Relaxed surfaces of Sr3Ba3Lu2Ir2O12 (R32)

Miller indices refer to the conventional cell with roughly a = 10.0 Å, c = 11.6 Å. A slab's termination, or an adsorbate's site, needn't be the most stable one. Unless it was free, the lattice is the bulk crystal's, which may come from another functional.

A (11-20) slab (9 Ba, 6 Ir, 6 Lu, 36 O and 9 Sr atoms), relaxed in r2SCAN with the first 22 atoms held:
66
Lattice="6.9318 0 0 -0.6206 9.561 0 0 0 29.4993" pbc="T T F"
Ba 5.824 3.019 12.91
Ba 0.488 6.542 12.91
O 0.975 1.171 13.108
O 5.336 8.39 13.108
Ba 3.466 0 13.437
O 1.22 4.202 13.82
O 5.091 5.359 13.82
O 3.519 2.684 14.101
O 2.792 6.877 14.101
Lu 0 0 14.756
Ir 1.569 2.377 14.756
Lu 3.156 4.781 14.756
Ir 4.742 7.184 14.756
O 6.505 2.097 15.434
O -0.194 7.464 15.434
O 1.955 0.524 15.726
O 4.356 9.037 15.726
Sr -0.31 4.781 16.099
O 2.167 3.577 16.346
O 4.144 5.984 16.346
Sr 4.281 1.75 16.589
Sr 2.03 7.812 16.589
Ba 0.607 1.818 8.026
Ba 5.705 7.743 8.026
O 5.636 3.656 8.189
O 0.676 5.905 8.189
Ba 3.156 4.781 8.449
O 5.477 0.529 8.894
O 0.835 9.032 8.894
O 2.99 2.169 9.162
O 3.321 7.392 9.162
Lu 3.466 0 9.673
Ir 5.001 2.411 9.754
Lu -0.31 4.781 9.758
Ir 1.31 7.15 9.754
O 0.086 2.648 10.404
O 6.225 6.913 10.404
O 4.608 4.269 10.689
O 1.703 5.292 10.689
Sr 0 0 11.121
O 4.396 1.193 11.333
O 1.915 8.368 11.333
Sr 2.357 3.002 11.584
Sr 3.954 6.559 11.584
Ba 0.797 1.791 17.908
Ba 5.515 7.77 17.908
O 5.692 3.635 18.157
O 0.619 5.926 18.157
Ba 3.156 4.781 18.382
O 5.449 0.556 18.853
O 0.863 9.005 18.853
O 3.153 2.101 19.089
O 3.159 7.46 19.089
Lu 3.466 0 19.813
Ir 5.112 2.382 19.788
Ir 1.199 7.179 19.788
Lu -0.31 4.781 19.916
O 0.202 2.606 20.468
O 6.109 6.955 20.468
O 4.617 4.265 20.716
O 1.694 5.296 20.716
Sr 0 0 20.91
O 4.495 1.156 21.34
Sr 2.575 3.011 21.313
Sr 3.736 6.55 21.313
O 1.816 8.405 21.34

A (10-10) slab (12 Ba, 8 Ir, 8 Lu, 48 O and 12 Sr atoms), relaxed in r2SCAN:
88
Lattice="10.0201 0 0 0 11.4562 0 0 0 27.5006" pbc="T T F"
O 5.625 9.825 8.139
O 4.292 4.091 8.184
O 6.062 1.433 8.375
O 3.834 7.209 8.464
Ba 7.852 9.489 8.907
Sr 2.252 3.711 9.233
O 3.384 1.517 9.439
Lu 4.994 5.691 9.38
Lu 4.974 11.402 9.391
Ba 8.548 5.781 9.451
O 6.605 7.272 9.477
Ba 8.041 1.939 9.641
Ir 5.06 2.801 9.585
Ir 4.937 8.548 9.596
Sr 1.567 0.07 9.703
O 6.669 4.146 9.781
O 3.268 9.86 9.761
Sr 2.073 7.65 9.921
O 9.496 8.043 10.574
O 0.704 2.341 10.668
O 9.206 11.128 10.701
O 0.959 5.371 10.754
O 6.069 9.912 10.828
O 4.081 4.185 10.856
O 5.735 1.448 11.09
O 4.349 7.199 11.091
O 8.382 5.39 11.978
Sr 6.708 7.632 12.049
Ba 3.254 1.917 12.139
Ir 0.006 6.714 12.134
Lu 9.994 9.57 12.127
O 1.586 11.127 12.128
Ir 10.004 1.008 12.151
Lu 0.008 3.858 12.161
O 8.393 2.36 12.319
Sr 6.342 3.805 12.289
O 1.575 8.049 12.439
Ba 3.713 9.554 12.405
Sr 6.812 11.442 12.611
Ba 3.182 5.7 12.712
O 9.031 8.025 13.396
O 0.902 2.326 13.531
O 9.274 11.119 13.56
O 0.635 5.392 13.67
O 5.645 6.064 13.83
O 4.264 0.337 13.941
O 5.912 9.13 13.97
O 4.021 3.431 14.105
Ba 8.192 5.756 14.789
Sr 1.802 0.014 14.89
Ba 8.723 1.902 15.096
O 6.585 3.408 15.062
Sr 1.332 7.652 15.212
O 3.383 9.096 15.182
Lu 5.018 7.598 15.34
Ir 4.994 10.448 15.35
O 6.596 0.329 15.373
Lu 4.984 1.886 15.373
Ir 5.016 4.742 15.366
Ba 8.264 9.54 15.362
Sr 1.698 3.825 15.452
O 3.372 6.066 15.523
O 9.359 4.258 16.409
O 0.725 10.008 16.411
O 9.091 7.272 16.644
O 1.059 1.544 16.672
O 5.969 6.085 16.746
O 4.196 0.329 16.8
O 5.714 9.116 16.833
O 4.486 3.413 16.926
Sr 7.083 3.806 17.58
O 8.278 1.597 17.74
O 1.659 7.31 17.72
Sr 6.577 11.386 17.797
Ir 9.948 2.908 17.904
Ir 0.05 8.655 17.915
Ba 3.031 9.517 17.86
O 1.595 4.184 18.024
Ba 3.538 5.675 18.05
Lu 9.984 0.054 18.11
Lu 10.004 5.765 18.121
O 8.394 9.939 18.061
Sr 7.262 7.745 18.268
Ba 2.842 1.967 18.594
O 8.844 4.248 19.037
O 1.052 10.023 19.125
O 9.302 7.365 19.316
O 0.615 1.632 19.361

A (21-31) slab (12 Ba, 8 Ir, 8 Lu, 48 O and 12 Sr atoms), relaxed in r2SCAN with the first 41 atoms held:
88
Lattice="6.9318 0 0 -0.9309 15.1915 0 0 0 29.8829" pbc="T T F"
Ba 5.513 3.015 12.249
Sr 3.661 6.769 12.15
Ir 4.122 12.504 12.211
O 1.546 8.574 12.523
Sr 6.001 9.792 12.687
O 6.118 12.545 12.944
Lu 5.691 14.748 12.995
O 3.209 2.306 13.262
O 3.524 10.846 13.317
Ba 0.177 6.341 13.41
O 0.91 3.832 13.498
O 3.735 13.933 13.738
Ir 1.259 1.8 13.779
O 4.781 4.924 13.88
Sr 1.409 12.491 14.149
O 0.714 14.923 14.084
O 5.026 8.02 14.206
O 6.194 1.312 14.327
Lu 2.845 4.069 14.572
O 2.482 6.264 14.645
Ba 2.535 9.017 14.904
O 0.044 10.232 14.979
Sr 3.971 0.603 15.303
Ir 4.432 6.338 15.365
Ba 4.893 12.042 15.402
O 1.857 2.409 15.677
Sr 6.311 3.626 15.84
O 6.428 6.379 16.097
Lu 6.001 8.582 16.149
O 2.589 11.332 16.416
O 3.834 4.681 16.47
Ba 0.488 0.175 16.564
O 0.29 12.858 16.651
O 4.046 7.768 16.891
Ir 0.638 10.826 16.933
O 4.16 13.95 17.033
O 1.025 8.757 17.237
Sr 1.72 6.326 17.303
O 5.336 1.855 17.359
O 5.574 10.338 17.48
Lu 2.225 13.095 17.725
O 4.883 5.453 8.245
Ba 2.523 6.169 8.309
O 2.687 3.608 8.508
O 0.266 7.39 8.749
Ba 5.292 8.991 9.149
Ir 4.432 3.673 9.229
Sr 6.225 1.16 9.652
Lu 6.273 5.71 9.82
O 6.568 3.527 9.883
O 2.964 8.386 10.136
O 4.055 1.854 10.217
O 0.514 10.032 10.445
Ba -0.229 12.4 10.379
Ir 0.96 7.972 10.63
O 4.455 4.875 10.835
O 4.557 11.014 10.797
Sr 1.953 3.448 10.916
O 1.401 5.929 10.872
O 4.796 14.224 11.06
O 5.895 7.528 11.193
Lu 2.538 10.215 11.343
O 2.113 12.435 11.58
Ba 2.271 15.181 11.691
O 0.682 1.178 11.8
O 2.845 0.116 17.793
Ba 2.892 2.898 17.965
O 0.352 4.076 18.163
Sr 3.23 9.611 18.258
Ir 4.801 0.161 18.526
Ba 5.305 5.91 18.611
Sr 5.61 12.892 18.824
O 1.13 11.416 18.867
O 6.846 0.121 19.239
Lu 6.385 2.372 19.381
O 2.99 5.22 19.475
O 3.257 13.66 19.572
O 0.764 6.834 19.726
Ba -0.294 9.193 19.668
O 4.388 1.603 20.015
Ir 1.047 4.669 20.082
O 4.101 8.216 20.086
Sr 2.315 0.291 20.199
O 1.48 2.627 20.309
O 5.976 4.141 20.564
Lu 2.586 6.849 20.775
Sr 3.716 3.589 21.338
O 2.032 5.204 21.924

A (10-11) slab (6 Ba, 4 Ir, 4 Lu, 24 O and 6 Sr atoms), relaxed in r2SCAN with the first 17 atoms held:
44
Lattice="6.9318 0 0 -0.3103 6.9249 0 0 0 28.9347" pbc="T T F"
O 3.209 2.002 11.922
Ir 1.259 1.316 12.151
O 6.194 0.632 12.417
O 0.91 3.253 12.826
Sr 3.661 6.482 12.963
O 4.781 4.052 13.663
Lu 2.845 2.976 13.89
Ba 0.177 5.527 13.89
O 1.857 0.994 14.117
Sr 6.311 2.004 14.817
O 2.482 4.897 14.955
O 5.026 6.66 15.364
Ir 4.432 4.635 15.629
O 3.834 2.656 15.859
O 6.428 4.338 16.3
Ba 2.845 0.305 16.438
O 0.354 1.352 17.058
O 2.846 5.348 8.11
Sr 6.195 2.47 8.21
O 5.479 0.194 8.68
Ir 4.532 5.065 8.867
O 4.046 3.091 9.052
Ba 3.056 0.716 9.35
O 6.596 4.601 9.491
O 0.663 1.714 10.134
Sr 1.963 4.069 10.306
Lu 6.345 6.581 10.411
O 4.467 5.5 10.837
Ba 5.485 3.059 11.408
O 1.401 6.286 11.476
Sr 1.75 3.742 17.302
Lu 5.996 6.263 17.298
O 4.047 5.215 17.62
Ba 5.239 2.81 18.385
O 1 5.942 18.46
O 2.909 1.694 18.822
Ir 0.965 0.976 19.072
O 5.931 0.21 19.323
O 0.724 3.059 19.718
Sr 3.325 6.185 19.714
O 3.982 4.019 20.612
Lu 2.495 2.546 20.722
Ba -0.193 5.388 20.838
O 1.784 0.478 20.964
